Relaxed surfaces of Ga3Fe7 (R-3m)

Miller indices refer to the conventional cell with roughly a = 4.1 Å, c = 25.2 Å. A slab's termination, or an adsorbate's site, needn't be the most stable one. Unless it was free, the lattice is the bulk crystal's, which may come from another functional.

A (0001) slab (28 Fe and 12 Ga atoms, net moment 72.4 μB), relaxed in r2SCAN with the first 22 atoms held:
40
Lattice="4.1105 0 0 0 7.1196 0 0 0 30.9857" pbc="T T F"
Ga 2.055 1.187 11.281
Ga 0 4.746 11.281
Fe 0 0 12.067
Fe 2.055 3.56 12.067
Fe 0 2.373 12.963
Fe 2.055 5.933 12.963
Fe 2.055 1.187 13.854
Fe 0 4.746 13.854
Ga 0 0 14.518
Ga 2.055 3.56 14.518
Fe 0 2.373 15.493
Fe 2.055 5.933 15.493
Ga 2.055 1.187 16.468
Ga 0 4.746 16.468
Fe 0 0 17.132
Fe 2.055 3.56 17.132
Fe 0 2.373 18.023
Fe 2.055 5.933 18.023
Fe 2.055 1.187 18.919
Fe 0 4.746 18.919
Ga 0 0 19.704
Ga 2.055 3.56 19.704
Fe 0 0.029 7.375
Ga 2.055 5.747 7.763
Ga 0 2.487 7.97
Fe 2.055 1.077 8.665
Fe 0 4.867 8.736
Fe 2.055 3.558 9.509
Fe 0 0.028 9.724
Fe 2.055 5.915 10.407
Fe 0 2.405 10.457
Fe 2.055 5.901 20.528
Fe 0 2.391 20.579
Fe 2.055 1.159 21.261
Fe 0 4.748 21.477
Fe 2.055 3.439 22.249
Fe 0 0.11 22.32
Ga 2.055 5.819 23.016
Ga 0 2.56 23.223
Fe 2.055 1.158 23.611

A (0001) slab (14 Fe and 6 Ga atoms, net moment 36.4 μB), relaxed in r2SCAN with the first 9 atoms held:
20
Lattice="4.1105 0 0 -2.0552 3.5598 0 0 0 30.0107" pbc="T T F"
Ga 2.055 1.187 11.281
Fe 0 0 12.067
Fe 0 2.373 12.963
Fe 2.055 1.187 13.854
Ga 0 0 14.518
Fe 0 2.373 15.493
Ga 2.055 1.187 16.468
Fe 0 0 17.132
Fe 0 2.373 18.023
Fe 0 0 7.339
Ga 0 2.373 7.858
Fe 2.055 1.187 8.613
Fe 0 0 9.677
Fe 0 2.373 10.442
Fe 2.055 1.187 18.937
Ga 0 0 19.697
Fe 0 2.373 20.49
Fe 2.055 1.187 21.381
Fe 0 0 22.28
Ga 0 2.373 22.943

A (11-20) slab (35 Fe and 15 Ga atoms, net moment 92.6 μB), relaxed in r2SCAN:
50
Lattice="7.1196 0 0 2.3732 8.4228 0 0 0 22.3609" pbc="T T F"
Ga 2.558 3.231 6.729
Ga 6.935 5.192 6.729
Ga 0 0 6.932
Fe 2.396 0.791 7.092
Fe 7.261 2.656 7.095
Fe 2.231 5.766 7.095
Fe 7.097 7.631 7.092
Fe 4.777 1.664 7.205
Fe 4.716 6.759 7.205
Fe 4.746 4.211 7.365
Fe 1.187 4.211 8.872
Fe 5.956 0.753 9.105
Fe 1.206 1.679 9.149
Fe 3.559 2.606 9.09
Fe 5.934 5.817 9.09
Fe 8.287 6.744 9.149
Fe 3.536 7.67 9.105
Ga 3.56 0 9.167
Ga 5.995 3.189 9.197
Ga 3.497 5.234 9.197
Ga 0 0 11.18
Fe 2.379 0.829 11.18
Fe 4.771 1.669 11.18
Fe 7.162 2.516 11.18
Ga 2.344 3.307 11.18
Fe 4.746 4.211 11.18
Ga 7.148 5.116 11.18
Fe 2.331 5.907 11.18
Fe 4.721 6.754 11.18
Fe 7.113 7.594 11.18
Ga 3.56 0 13.194
Fe 1.206 1.679 13.212
Ga 5.995 3.189 13.164
Ga 3.497 5.234 13.164
Fe 8.287 6.744 13.212
Fe 5.956 0.753 13.256
Fe 3.559 2.606 13.27
Fe 5.934 5.817 13.27
Fe 3.536 7.67 13.256
Fe 1.187 4.211 13.489
Fe 4.746 4.211 14.996
Fe 4.777 1.664 15.156
Fe 4.716 6.759 15.156
Fe 2.396 0.791 15.269
Fe 7.261 2.656 15.266
Fe 2.231 5.766 15.266
Fe 7.097 7.631 15.269
Ga 0 0 15.429
Ga 2.558 3.231 15.632
Ga 6.935 5.192 15.632

A (1 0 -1 10) slab (35 Fe and 15 Ga atoms, net moment 92.4 μB), relaxed in r2SCAN:
50
Lattice="4.1105 0 0 0 14.5514 0 0 0 22.5985" pbc="T T F"
Ga 0 3.07 6.786
Ga 0 8.77 7.05
Ga 0 14.477 7.048
Fe 2.055 7.365 7.12
Fe 2.055 1.594 7.191
Fe 2.055 10.237 7.187
Fe 2.055 13.084 7.159
Fe 0 5.888 7.296
Fe 0 11.66 7.336
Fe 2.055 4.249 7.453
Fe 0 1.429 9.096
Fe 2.055 0.004 9.224
Fe 0 4.343 9.196
Ga 2.055 5.963 9.159
Fe 2.055 8.759 9.241
Fe 0 10.207 9.205
Fe 0 13.127 9.242
Fe 0 7.325 9.264
Ga 2.055 11.641 9.275
Ga 2.055 2.762 9.436
Fe 2.055 4.393 11.245
Ga 0 8.809 11.227
Fe 2.055 13.176 11.205
Ga 0 0 11.299
Fe 0 2.881 11.293
Fe 2.055 7.276 11.299
Fe 0 11.671 11.306
Fe 2.055 1.375 11.393
Ga 0 5.742 11.371
Fe 2.055 10.158 11.354
Ga 2.055 11.79 13.163
Ga 2.055 2.91 13.323
Fe 0 7.227 13.334
Fe 0 1.425 13.356
Fe 0 4.344 13.394
Fe 2.055 5.793 13.357
Ga 2.055 8.588 13.44
Fe 0 10.209 13.403
Fe 2.055 14.548 13.375
Fe 0 13.122 13.502
Fe 2.055 10.302 15.145
Fe 0 2.892 15.262
Fe 0 8.664 15.302
Fe 2.055 1.468 15.439
Fe 2.055 4.315 15.412
Fe 2.055 12.958 15.408
Ga 0 5.781 15.549
Fe 2.055 7.186 15.479
Ga 0 0.074 15.551
Ga 0 11.482 15.812

A (10-17) slab (35 Fe and 15 Ga atoms, net moment 91.3 μB), relaxed in r2SCAN with the first 19 atoms held:
50
Lattice="4.1105 0 0 -2.0552 11.8295 0 0 0 26.5977" pbc="T T F"
Ga 2.055 3.138 11.005
Fe 0 4.665 11.166
Ga 2.055 6.192 11.326
Fe 0 7.498 11.704
Fe 2.055 8.966 11.924
Fe 0 10.437 12.139
Ga 0 0 12.433
Fe 2.055 1.392 12.726
Fe 0 2.864 12.942
Fe 2.055 4.331 13.161
Ga 0 5.637 13.54
Fe 2.055 7.164 13.7
Ga 0 8.692 13.86
Fe 2.055 9.998 14.239
Fe 0 11.465 14.458
Fe 0 1.107 14.674
Ga 2.055 2.5 14.968
Fe 0 3.892 15.261
Fe 2.055 5.363 15.477
Ga 2.055 7.055 7.178
Fe -0.001 5.69 7.324
Fe -0.001 8.296 7.693
Fe 2.054 9.713 8.013
Ga -0.002 0.67 8.128
Fe -0.002 11.175 8.196
Ga 0 3.54 8.51
Fe 2.054 2.078 8.756
Fe 2.055 4.976 8.915
Fe -0.001 6.535 9.5
Fe 2.054 7.942 9.614
Ga -0.001 9.335 9.953
Fe 2.055 10.793 10.154
Fe 2.055 0.332 10.475
Fe 0 1.807 10.514
Fe 0.001 6.758 15.743
Ga 2.057 8.092 16.043
Fe 0.001 9.664 16.295
Ga 2.056 11.23 16.343
Fe 0.001 2.093 16.834
Fe 2.056 0.72 16.952
Fe 2.056 3.488 17.253
Ga 0.001 5.025 17.741
Fe 2.056 6.418 17.812
Fe 0.001 7.866 17.927
Fe 2.056 9.448 18.078
Fe 0.001 0.273 18.671
Ga 0.001 10.537 18.896
Fe 0.001 2.829 19.034
Ga 2.057 1.583 19.433
Fe 2.057 4.349 19.373
